Relaxed crystal structures

Ti5CrSb2 (I4/mcm), relaxed in r2SCAN:
{"group": "I4/mcm", "cell": {"a": 10.478, "c": 5.167}, "sites": [["Ti", "16k", 0.0733, 0.208, 0], ["Ti", "4b", 0, 0.5, 0.25], ["Cr", "4a", 0, 0, 0.25], ["Sb", "8h", 0.1627, 0.6627, 0]]}

Ti2VSb (P42/mmc), relaxed in r2SCAN:
{"group": "P4_2/mmc", "cell": {"a": 5.12, "c": 5.174}, "sites": [["Ti", "4k", 0.2482, 0.5, 0.5], ["V", "2e", 0, 0, 0.25], ["Sb", "2c", 0, 0.5, 0]]}

Ti2VSb (P42/mmc), no spin, relaxed in r2SCAN:
{"group": "P4_2/mmc", "cell": {"a": 5.087, "c": 5.122}, "sites": [["Ti", "4k", 0.2461, 0.5, 0.5], ["V", "2e", 0, 0, 0.25], ["Sb", "2c", 0, 0.5, 0]]}

Ti5MoSb2 (P-4m2), relaxed in r2SCAN:
{"group": "P-4m2", "cell": {"a": 5.181, "c": 5.182}, "sites": [["Mo", "1a", 0, 0, 0], ["Ti", "1d", 0, 0, 0.5], ["Ti", "4k", 0.2474, 0.5, 0.2404], ["Sb", "2g", 0, 0.5, 0.7433]]}

V4BeSiSb2 (I4/mcm), relaxed in r2SCAN:
{"group": "I4/mcm", "cell": {"a": 10.276, "c": 4.725}, "sites": [["V", "16k", 0.0786, 0.2028, 0], ["Be", "4b", 0, 0.5, 0.25], ["Si", "4a", 0, 0, 0.25], ["Sb", "8h", 0.1539, 0.6539, 0]]}

V4BeSiSb2 (I4/mcm), no spin, relaxed in r2SCAN:
{"group": "I4/mcm", "cell": {"a": 10.014, "c": 4.687}, "sites": [["V", "16k", 0.0749, 0.2067, 0], ["Be", "4b", 0, 0.5, 0.25], ["Si", "4a", 0, 0, 0.25], ["Sb", "8h", 0.159, 0.659, 0]]}

Ti5MoSb2 (P42/mcm), relaxed in r2SCAN:
{"group": "P4_2/mcm", "cell": {"a": 7.294, "c": 5.221}, "sites": [["Mo", "2b", 0, 0, 0.25], ["Ti", "2d", 0.5, 0.5, 0.25], ["Ti", "8n", 0.369, 0.8761, 0], ["Sb", "4i", 0.25, 0.25, 0]]}

Ti5CrSb2 (P-4m2), relaxed in r2SCAN:
{"group": "P-4m2", "cell": {"a": 5.169, "c": 5.188}, "sites": [["Cr", "1a", 0, 0, 0], ["Ti", "1d", 0, 0, 0.5], ["Ti", "4k", 0.2521, 0.5, 0.2539], ["Sb", "2g", 0, 0.5, 0.7483]]}

Ti5MoSb2 (I4/mcm), relaxed in r2SCAN:
{"group": "I4/mcm", "cell": {"a": 10.54, "c": 5.218}, "sites": [["Ti", "16k", 0.0752, 0.2153, 0], ["Ti", "4b", 0, 0.5, 0.25], ["Mo", "4a", 0, 0, 0.25], ["Sb", "8h", 0.1621, 0.6621, 0]]}

Ti2VSb (Ama2), relaxed in r2SCAN:
{"group": "Ama2", "cell": {"a": 5.064, "b": 7.36, "c": 7.269}, "sites": [["Ti", "4a", 0, 0, 0], ["V", "4b", 0.25, 0.8819, 0.3762], ["Ti", "4b", 0.25, 0.1212, 0.6261], ["Sb", "4b", 0.25, 0.2497, 0.2508]]}
